Relaxed structures: Co3Sn2 with Zn on 2 of 8 Sn sites

The cell and atoms relaxed within their starting symmetry. The learned potential PET-MAD chose the sites of any additives.

The crystal (Co12Sn6Zn2), relaxed in r2SCAN:
{"group": "Pmc2_1", "cell": {"a": 5.107, "b": 8.166, "c": 7.078}, "sites": [["Co", "2a", 0, 0.3698, 0.5925], ["Co", "2b", 0.5, 0.1193, 0.4023], ["Co", "4c", 0.2452, 0.3676, 0.2762], ["Co", "4c", 0.2704, 0.1233, 0.7227], ["Sn", "2a", 0, 0.0968, 0.394], ["Sn", "2a", 0, 0.3369, 0.9517], ["Sn", "2b", 0.5, 0.4008, 0.6057], ["Zn", "2b", 0.5, 0.1552, 0.0561]]}
